Relaxed crystal structures

LiAlTiO4 (P4122), relaxed in r2SCAN:
{"group": "P4_122", "cell": {"a": 5.783, "c": 8.155}, "sites": [["Li", "4c", 0.25, 0.25, 0.375], ["Al", "4a", 0, 0.2405, 0], ["Ti", "4b", 0.5, 0.2351, 0], ["O", "8d", 0.9783, 0.7556, 0.2668], ["O", "8d", 0.5307, 0.245, 0.2399]]}

SrAl2Se4 (Cccm), relaxed in r2SCAN:
{"group": "Cccm", "cell": {"a": 6.222, "b": 11.029, "c": 11.063}, "sites": [["Sr", "4a", 0, 0, 0.25], ["Al", "8l", 0.001, 0.2592, 0], ["Se", "8k", 0.25, 0.25, 0.1655], ["Se", "8l", 0.7644, 0.085, 0]]}

CaAl2Se4 (I422), relaxed in r2SCAN:
{"group": "I422", "cell": {"a": 7.587, "c": 6.173}, "sites": [["Ca", "2a", 0, 0, 0], ["Al", "4c", 0, 0.5, 0], ["Se", "8j", 0.1707, 0.6707, 0.25]]}

Ca2Al4TeSe7 (Pm), relaxed in r2SCAN:
{"group": "Pm", "cell": {"a": 6.291, "b": 10.737, "c": 6.341, "beta": 120.5}, "sites": [["Ca", "2c", 0, 0.255, 0], ["Al", "1a", 0.2514, 0, 0.5308], ["Al", "1a", 0.7152, 0, 0.4908], ["Al", "1b", 0.251, 0.5, 0.5354], ["Al", "1b", 0.7333, 0.5, 0.4934], ["Te", "1a", 0.8089, 0, 0.1396], ["Se", "1a", 0.1328, 0, 0.8358], ["Se", "1b", 0.3057, 0.5, 0.1817], ["Se", "1b", 0.6791, 0.5, 0.8465], ["Se", "2c", 0.4813, 0.1721, 0.5046], ["Se", "2c", -0.0088, 0.3307, 0.5131]]}

SrAl2Se4 (I422), relaxed in r2SCAN:
{"group": "I422", "cell": {"a": 7.825, "c": 6.181}, "sites": [["Sr", "2a", 0, 0, 0], ["Al", "4c", 0, 0.5, 0], ["Se", "8j", 0.1656, 0.6656, 0.25]]}

SrCaAl4Se8 (P422), relaxed in r2SCAN:
{"group": "P422", "cell": {"a": 7.704, "c": 6.177}, "sites": [["Ca", "1a", 0, 0, 0], ["Sr", "1d", 0.5, 0.5, 0.5], ["Al", "2e", 0.5, 0, 0], ["Al", "2f", 0.5, 0, 0.5], ["Se", "8p", 0.1648, 0.6715, 0.249]]}

CaAl2Se4 (P4/nbm), relaxed in r2SCAN:
{"group": "P4/nbm", "origin": 1, "cell": {"a": 7.56, "c": 6.202}, "sites": [["Ca", "2a", 0, 0, 0], ["Al", "2c", 0, 0.5, 0], ["Al", "2d", 0, 0.5, 0.5], ["Se", "8m", 0.1712, 0.6712, 0.2465]]}

BaAl2Se4 (Cccm), relaxed in r2SCAN:
{"group": "Cccm", "cell": {"a": 6.213, "b": 11.466, "c": 11.504}, "sites": [["Ba", "4a", 0, 0, 0.25], ["Al", "8l", 0.0007, 0.2569, 0], ["Se", "8k", 0.25, 0.25, 0.1593], ["Se", "8l", 0.7608, 0.0907, 0]]}

Ca4Al8TeSe15 (P2), relaxed in r2SCAN:
{"group": "P2", "cell": {"a": 12.518, "b": 10.798, "c": 6.194, "beta": 120.12}, "sites": [["Ca", "2e", 0.2578, 0.25, 0.5141], ["Ca", "2e", 0.2502, 0.7471, 0.5004], ["Al", "2e", 0.1232, 0.9901, 0.978], ["Al", "2e", 0.6174, -0.0059, 0.9762], ["Al", "2e", 0.1197, 0.4993, 0.9765], ["Al", "2e", 0.6195, 0.5006, 0.9765], ["Te", "1a", 0, 0.1784, 0], ["Se", "1a", 0, 0.8251, 0], ["Se", "1c", 0.5, 0.1648, 0], ["Se", "1c", 0.5, 0.8249, 0], ["Se", "2e", 0.2527, 0.3308, 0.0034], ["Se", "2e", 0.2496, 0.6685, -0.0004], ["Se", "2e", 0.1778, -0.006, 0.6609], ["Se", "2e", 0.6718, -0.0057, 0.6591], ["Se", "2e", 0.0941, 0.5008, 0.3391], ["Se", "2e", 0.5936, 0.4995, 0.3386]]}

CaAl2Se4 (Fddd), relaxed in r2SCAN:
{"group": "Fddd", "origin": 2, "cell": {"a": 21.241, "b": 21.058, "c": 12.703}, "sites": [["Ca", "8a", 0.125, 0.125, 0.125], ["Ca", "8b", 0.125, 0.125, 0.625], ["Ca", "16e", 0.8732, 0.125, 0.125], ["Al", "32h", -0.0006, 0.989, 0.1222], ["Al", "32h", -0.0002, 0.0538, 0.4171], ["Se", "32h", 0.0857, -0.0002, 0.0013], ["Se", "32h", 0.0863, -0.0001, 0.4988], ["Se", "32h", -0.0011, 0.0809, 0.2353], ["Se", "32h", -0.0011, 0.9064, 0.2491]]}

CaAl2Se4 (Imma), relaxed in r2SCAN:
{"group": "Imma", "cell": {"a": 10.703, "b": 21.35, "c": 6.216}, "sites": [["Ca", "8g", 0.25, 0.6248, 0.25], ["Al", "4e", 0, 0.25, 0.7451], ["Al", "4e", 0, 0.25, 0.2456], ["Al", "8h", 0, 0.9934, 0.7486], ["Se", "8i", 0.1707, 0.25, 0.9928], ["Se", "8h", 0, 0.1644, 0.4977], ["Se", "8h", 0, 0.085, 0.9775], ["Se", "8f", 0.3291, 0, 0]]}
